Relaxed structures: Zn0.1875Cd0.8125Se/Hg0.1875Zn0.125Cd0.25Mg0.4375Se on InP(001)

Each layer is strained to the substrate's lattice, and an alloy is one quasirandom cell.

Bulk Hg0.1875Zn0.125Cd0.25Mg0.4375Se, strained in its (001) plane (4 Cd, 3 Hg, 7 Mg, 16 Se and 2 Zn atoms), relaxed in r2SCAN+rVV10:
32
Lattice="8.3226 0 0 0 8.3226 0 0 0 12.2402" pbc="T T T"
Hg 4.159 0.055 0.743
Hg 8.319 0.068 0.719
Mg 0 4.122 0.773
Cd 4.168 4.119 0.789
Se 2.018 4.096 2.318
Se 2.073 0.039 2.374
Se 6.246 0.008 2.397
Se 6.311 4.152 2.354
Mg 2.042 2.08 3.878
Mg 6.28 2.082 3.872
Cd 2.054 6.219 3.892
Mg 6.285 6.241 3.874
Se 4.16 2.158 5.284
Se 0.002 2.02 5.421
Se 4.219 6.16 5.388
Se 8.283 6.3 5.513
Zn 0.019 0.033 6.881
Hg 4.148 0.033 6.895
Mg 0.002 4.122 6.897
Mg 4.158 4.109 6.912
Se 1.956 0.117 8.413
Se 6.378 0.059 8.357
Se 2.076 4.055 8.398
Se 6.244 4.088 8.356
Zn 2.044 2.102 9.891
Mg 6.245 2.08 9.913
Cd 2.056 6.244 9.882
Cd 6.275 6.236 9.87
Se 4.08 2.103 11.288
Se 0.051 2.172 11.345
Se 4.17 6.227 11.441
Se -0.001 6.174 11.514

A superlattice of the two layers (26 Cd, 5 Hg, 11 Mg, 48 Se and 6 Zn atoms), relaxed in r2SCAN:
96
Lattice="8.3226 0 0 0 8.3226 0 0 0 37.0373" pbc="T T T"
Cd 8.308 4.15 0.743
Cd 4.161 0.002 0.805
Zn 8.3 0 0.76
Cd 4.167 4.15 0.815
Se 1.938 8.319 2.237
Se 6.366 0.004 2.264
Se 2.047 4.159 2.357
Se 6.267 4.153 2.383
Cd 1.989 2.042 3.908
Cd 6.326 2.043 3.933
Cd 1.989 6.275 3.907
Cd 6.325 6.275 3.919
Se 4.151 2.069 5.396
Se 4.154 6.25 5.391
Se 0 6.242 5.647
Se 0.004 2.077 5.652
Zn 0 4.161 6.996
Cd 4.158 4.161 6.986
Zn 0 8.319 6.985
Cd 4.158 8.319 6.99
Se 6.355 -0.001 8.431
Se 1.965 8.322 8.433
Se 1.962 4.161 8.461
Se 6.357 4.16 8.458
Cd 2.009 2.063 10.055
Cd 6.314 2.063 10.055
Cd 2.009 6.258 10.054
Cd 6.315 6.258 10.054
Se 4.161 2.073 11.562
Se 4.162 6.25 11.558
Se 0.001 1.965 11.759
Se 0.002 6.358 11.756
Cd 4.16 4.162 13.15
Cd 0.005 4.162 13.202
Zn 0.007 8.322 13.223
Cd 4.161 8.322 13.185
Se 1.982 8.32 14.684
Se 6.347 8.315 14.671
Se 2.101 4.167 14.775
Se 6.225 4.169 14.764
Cd 2.06 2.054 16.331
Cd 6.271 2.051 16.307
Cd 2.063 6.272 16.346
Cd 6.269 6.271 16.335
Se 4.176 2.09 17.896
Se 4.171 6.241 17.916
Se 8.315 2.165 17.955
Se 8.322 6.182 17.971
Hg 4.181 0.017 19.53
Hg 8.307 0.023 19.501
Cd 4.189 4.161 19.543
Mg 8.308 4.168 19.532
Se 2.021 4.099 21.047
Se 2.077 0.028 21.131
Se 6.318 4.177 21.119
Se 6.253 8.312 21.189
Mg 2.055 2.084 22.605
Mg 6.279 2.094 22.603
Cd 2.056 6.207 22.637
Mg 6.285 6.233 22.645
Se 4.164 2.174 24.009
Se 0.008 2.032 24.134
Se 4.217 6.163 24.13
Se 8.288 6.295 24.25
Zn 0.02 0.041 25.587
Hg 4.151 0.047 25.611
Mg 0.007 4.123 25.614
Mg 4.155 4.12 25.634
Se 1.956 0.116 27.116
Se 6.384 0.057 27.066
Se 2.075 4.06 27.098
Se 6.247 4.085 27.056
Zn 2.047 2.103 28.575
Mg 6.263 2.079 28.599
Cd 2.054 6.244 28.583
Cd 6.279 6.23 28.57
Se 4.091 2.105 29.953
Se 0.057 2.184 30.03
Se 4.17 6.218 30.131
Se 0.001 6.166 30.215
Hg 4.156 0.062 31.644
Hg 8.321 0.076 31.629
Mg 0.008 4.117 31.708
Cd 4.161 4.104 31.706
Se 6.239 0.02 33.289
Se 2.076 0.064 33.275
Se 2.022 4.079 33.251
Se 6.306 4.128 33.262
Mg 6.26 6.236 34.721
Mg 2.057 2.073 34.816
Mg 6.259 2.074 34.783
Cd 2.053 6.233 34.771
Se 4.165 2.083 36.227
Se 4.225 6.23 36.246
Se 8.31 1.961 36.308
Se 8.248 6.35 36.328
